Relaxed crystal structures

LiCoF4 (Cc), relaxed in r2SCAN+U:
{"group": "Cc", "cell": {"a": 5.938, "b": 9.242, "c": 5.419, "beta": 121.78}, "sites": [["Co", "4a", 0, 0.1273, 0], ["Li", "4a", 0.5232, 0.1183, 0.0089], ["F", "4a", 0.1472, 0.9724, 0.3079], ["F", "4a", 0.3525, 0.777, 0.6992], ["F", "4a", 0.6784, 0.9745, 0.3041], ["F", "4a", 0.8924, 0.7753, 0.7102]]}

CoMnF6 (P2/c), relaxed in r2SCAN+U:
{"group": "P2/c", "cell": {"a": 5.394, "b": 4.96, "c": 7.292, "beta": 93.63}, "sites": [["Mn", "2a", 0, 0, 0], ["Co", "2b", 0.5, 0.5, 0], ["F", "2e", 0, 0.8786, 0.25], ["F", "2f", 0.5, 0.6241, 0.25], ["F", "4g", 0.319, 0.2038, 0.062], ["F", "4g", 0.8171, 0.2966, 0.0583]]}

CoMn2F6 (P42/mnm), relaxed in r2SCAN+U:
{"group": "P4_2/mnm", "cell": {"a": 4.824, "c": 9.824}, "sites": [["Co", "2a", 0, 0, 0], ["Mn", "4e", 0, 0, 0.3334], ["F", "4f", 0.298, 0.298, 0], ["F", "8j", 0.3079, 0.3079, 0.3378]]}

BeCoF5 (C2/c), relaxed in r2SCAN+U:
{"group": "C2/c", "cell": {"a": 6.628, "b": 8.049, "c": 7.168, "beta": 115.34}, "sites": [["Co", "4b", 0, 0.5, 0], ["Be", "4e", 0, 0.1713, 0.25], ["F", "4e", 0, 0.5785, 0.25], ["F", "8f", 0.0822, 0.2815, 0.1201], ["F", "8f", 0.1936, 0.0585, 0.3964]]}
